Relaxed surfaces of Ag17Rb2 (Fmmm)

Miller indices refer to the conventional cell with roughly a = 8.1 Å, b = 5.7 Å, c = 80.2 Å. A slab's termination, or an adsorbate's site, needn't be the most stable one. Unless it was free, the lattice is the bulk crystal's, which may come from another functional.

A (317) slab (170 Ag and 20 Rb atoms), relaxed in r2SCAN+rVV10 with the first 129 atoms held:
190
Lattice="9.5161 0 0 0.9087 40.9869 0 0 0 32.4541" pbc="T T F"
Ag 1.329 32.023 12.149
Ag 4.758 2.822 12.166
Ag 2.169 8.707 12.172
Ag 8.256 37.907 12.156
Ag 6.087 33.409 12.447
Ag 9.516 4.236 12.469
Ag 3.498 39.316 12.458
Ag 4.758 5.643 12.771
Ag 2.169 11.483 12.768
Ag 3.918 28.988 12.755
Ag 1.329 34.829 12.752
Ag 8.256 40.729 12.761
Ag 8.676 30.274 13.031
Ag 2.589 1.155 13.065
Ag 9.516 7.062 13.076
Ag 6.087 36.235 13.053
Ag 7.347 2.564 13.367
Ag 4.758 8.449 13.373
Rb 1.749 26.29 13.432
Ag 3.918 31.765 13.351
Ag 1.329 37.649 13.357
Ag 8.676 33.145 13.647
Ag 2.589 3.979 13.67
Ag 9.516 9.913 13.687
Ag 6.087 39.057 13.659
Rb 4.338 22.039 13.777
Ag 7.347 5.385 13.972
Ag 4.758 11.226 13.969
Ag 6.507 28.73 13.956
Ag 3.918 34.571 13.953
Ag 1.329 40.471 13.963
Rb 6.927 17.917 14.148
Ag 1.749 30.043 14.238
Ag 5.178 0.898 14.266
Ag 2.589 6.811 14.278
Ag 8.676 35.977 14.255
Rb 9.516 13.666 14.493
Ag 0.42 2.306 14.568
Ag 7.347 8.191 14.574
Ag 6.507 31.507 14.552
Ag 3.918 37.392 14.558
Ag 1.749 32.894 14.849
Ag 5.178 3.721 14.872
Ag 2.589 9.682 14.894
Ag 8.676 38.8 14.861
Ag 0.42 5.127 15.173
Ag 7.347 10.968 15.17
Ag 9.096 28.473 15.157
Ag 6.507 34.313 15.154
Ag 3.918 40.214 15.164
Ag 4.338 29.758 15.433
Ag 7.767 0.64 15.467
Ag 5.178 6.546 15.478
Ag 1.749 35.719 15.456
Ag 3.009 2.049 15.769
Ag 0.42 7.933 15.776
Rb 6.927 25.774 15.835
Ag 9.096 31.249 15.753
Ag 6.507 37.134 15.759
Ag 4.338 32.629 16.049
Ag 7.767 3.463 16.073
Ag 5.178 9.398 16.09
Ag 1.749 38.542 16.062
Rb 9.516 21.524 16.179
Ag 3.009 4.869 16.375
Ag 0.42 10.71 16.372
Ag 2.169 28.215 16.358
Ag 9.096 34.055 16.355
Ag 6.507 39.956 16.365
Rb 2.589 17.401 16.551
Ag 6.927 29.527 16.64
Ag 0.84 0.383 16.668
Ag 7.767 6.296 16.681
Ag 4.338 35.462 16.657
Rb 5.178 13.151 16.895
Ag 5.598 1.791 16.971
Ag 3.009 7.675 16.977
Ag 2.169 30.991 16.954
Ag 9.096 36.876 16.961
Ag 0.84 3.205 17.274
Ag 7.767 9.167 17.297
Ag 6.927 32.378 17.252
Ag 4.338 38.285 17.263
Ag 5.598 4.612 17.576
Ag 3.009 10.452 17.573
Ag 4.758 27.957 17.56
Ag 2.169 33.798 17.556
Ag 9.096 39.698 17.566
Ag 9.516 29.242 17.835
Ag 3.429 0.124 17.869
Ag 0.84 6.031 17.88
Ag 6.927 35.204 17.858
Ag 8.187 1.533 18.172
Ag 5.598 7.418 18.178
Rb 2.589 25.258 18.237
Ag 4.758 30.734 18.156
Ag 2.169 36.618 18.162
Ag 3.429 2.948 18.475
Ag 0.84 8.882 18.492
Ag 9.516 32.114 18.452
Ag 6.927 38.026 18.464
Rb 5.178 21.008 18.581
Ag 8.187 4.354 18.777
Ag 5.598 10.194 18.774
Ag 7.347 27.699 18.761
Ag 4.758 33.54 18.758
Ag 2.169 39.44 18.767
Rb 7.767 16.885 18.953
Ag 2.589 29.012 19.042
Ag 3.429 5.78 19.083
Ag 9.516 34.946 19.059
Ag 6.927 40.854 19.071
Rb 0.84 12.635 19.298
Ag 1.26 1.275 19.373
Ag 8.187 7.16 19.379
Ag 7.347 30.476 19.357
Ag 4.758 36.361 19.363
Ag 6.018 2.69 19.677
Ag 3.429 8.651 19.699
Ag 2.589 31.863 19.654
Ag 9.516 37.769 19.665
Ag 1.26 4.096 19.978
Ag 8.187 9.937 19.975
Ag 7.347 33.282 19.959
Ag 4.758 39.182 19.969
Ag 5.178 28.727 20.238
Ag 6.018 5.515 20.283
Ag 2.589 34.688 20.261
Ag 9.516 40.596 20.272
Ag 3.347 30.251 8.078
Rb 8.037 37.405 8.404
Ag 3.133 32.94 8.655
Ag 5.931 30.166 9.076
Ag 3.078 35.67 9.253
Ag 1.044 31.238 9.428
Ag 5.721 32.792 9.751
Ag 3.069 38.435 9.842
Ag 0.899 34.03 10.022
Ag 8.396 29.706 10.292
Ag 5.661 35.462 10.368
Ag 2.143 0.244 10.46
Rb 5.966 27.103 10.671
Ag 3.622 30.869 10.668
Ag 0.923 36.789 10.691
Ag 8.278 32.395 10.859
Ag 5.671 38.211 10.986
Ag 2.152 3.06 11.058
Ag 10.374 39.587 11.238
Ag 3.503 33.71 11.29
Rb 8.901 22.098 11.533
Ag 1.402 29.304 11.493
Ag 8.236 35.136 11.473
Ag 4.773 0.011 11.573
Ag 2.158 5.89 11.663
Ag 6.158 30.596 11.821
Ag 9.475 1.416 11.863
Rb 2.174 17.671 11.864
Ag 3.513 36.522 11.9
Ag 3.836 0.997 20.546
Ag 1.216 6.855 20.551
Ag 7.384 36.095 20.561
Rb 0.511 20.939 20.843
Ag 5.184 31.609 20.771
Ag 2.575 37.503 20.847
Ag 8.63 2.402 20.936
Ag 5.977 8.356 20.887
Ag 3.839 3.79 21.141
Ag 1.165 9.593 21.234
Rb 3.274 16.749 21.206
Ag 7.383 38.913 21.163
Ag 5.194 34.457 21.372
Ag 2.566 40.298 21.453
Ag 8.617 5.198 21.562
Ag 3.818 6.566 21.73
Rb 5.621 12.004 21.687
Ag 6.472 0.731 21.769
Ag 5.193 37.268 21.967
Ag 1.671 2.084 22.061
Ag 8.514 8.011 22.144
Ag 6.468 3.518 22.375
Ag 3.64 9.293 22.454
Ag 5.186 40.067 22.568
Ag 1.65 4.815 22.681
Ag 6.432 6.272 23.001
Ag 4.279 1.862 23.163
Ag 1.569 7.521 23.221
Ag 6.247 8.978 23.551
Ag 4.259 4.616 23.77
Ag 4.133 7.334 24.375
Rb 9.603 10.091 24.736
